Relaxed crystal structures

Ba2EuCu3O7 (Pmmm), relaxed in r2SCAN:
{"group": "Pmmm", "cell": {"a": 3.836, "b": 3.884, "c": 11.674}, "sites": [["Ba", "2q", 0, 0, 0.3193], ["Eu", "1a", 0, 0, 0], ["Cu", "1h", 0.5, 0.5, 0.5], ["Cu", "2t", 0.5, 0.5, 0.1486], ["O", "1d", 0.5, 0, 0.5], ["O", "2r", 0, 0.5, 0.1269], ["O", "2s", 0.5, 0, 0.1268], ["O", "2t", 0.5, 0.5, 0.3415]]}

Ba2CuTeO6 (C2/m), relaxed in r2SCAN:
{"group": "C2/m", "cell": {"a": 10.247, "b": 5.728, "c": 10.171, "beta": 108.17}, "sites": [["Ba", "4i", 0.1292, 0, 0.3733], ["Ba", "4i", 0.2817, 0, 0.853], ["Cu", "4i", 0.4094, 0, 0.2166], ["Te", "2a", 0, 0, 0], ["Te", "2d", 0.5, 0, 0.5], ["O", "4i", 0.6374, 0, 0.4076], ["O", "8j", 0.3968, 0.2281, 0.3665], ["O", "4i", 0.1883, 0, 0.1139], ["O", "8j", 0.4605, 0.2595, 0.1172]]}

Ba2CuReO6 (Fm-3m), relaxed in r2SCAN:
{"group": "Fm-3m", "cell": {"a": 8.17}, "sites": [["Ba", "8c", 0.25, 0.25, 0.25], ["Cu", "4a", 0, 0, 0], ["Re", "4b", 0.5, 0.5, 0.5], ["O", "24e", 0.2688, 0, 0]]}

Ba2CuReO6 (R3m), relaxed in r2SCAN:
{"group": "R3m", "cell": {"a": 5.787, "c": 14.188}, "sites": [["Ba", "3a", 0, 0, 0], ["Ba", "3a", 0, 0, 0.5015], ["Cu", "3a", 0, 0, 0.2335], ["Re", "3a", 0, 0, 0.7533], ["O", "9b", 0.1528, 0.8472, 0.8351], ["O", "9b", 0.1783, 0.8217, 0.3477]]}

Ba2CuTcO6 (Fm-3m), relaxed in r2SCAN:
{"group": "Fm-3m", "cell": {"a": 8.09}, "sites": [["Ba", "8c", 0.25, 0.25, 0.25], ["Cu", "4a", 0, 0, 0], ["Tc", "4b", 0.5, 0.5, 0.5], ["O", "24e", 0.2646, 0, 0]]}

Ba2CuTcO6 (I4/mmm), relaxed in r2SCAN:
{"group": "I4/mmm", "cell": {"a": 5.578, "c": 8.515}, "sites": [["Ba", "4d", 0, 0.5, 0.25], ["Cu", "2a", 0, 0, 0], ["Tc", "2b", 0, 0, 0.5], ["O", "4e", 0, 0, 0.28], ["O", "8h", 0.2546, 0.2546, 0]]}

Ba2CuReO6 (I4mm), relaxed in r2SCAN:
{"group": "I4mm", "cell": {"a": 5.661, "c": 8.533}, "sites": [["Ba", "4b", 0, 0.5, 0.255], ["Cu", "2a", 0, 0, 0.0308], ["Re", "2a", 0, 0, 0.499], ["O", "2a", 0, 0, 0.2676], ["O", "2a", 0, 0, 0.7158], ["O", "8c", 0.2648, 0.2648, 0.9891]]}

Ba2CuReO6 (Imm2), relaxed in r2SCAN:
{"group": "Imm2", "cell": {"a": 5.925, "b": 7.781, "c": 5.967}, "sites": [["Ba", "4d", 0, 0.2515, 0.505], ["Cu", "2a", 0, 0, 0.0496], ["Re", "2b", 0, 0.5, -0.0048], ["O", "4d", 0, 0.258, 0.9791], ["O", "4c", 0.2733, 0, 0.2606], ["O", "4c", 0.2741, 0, 0.7097]]}
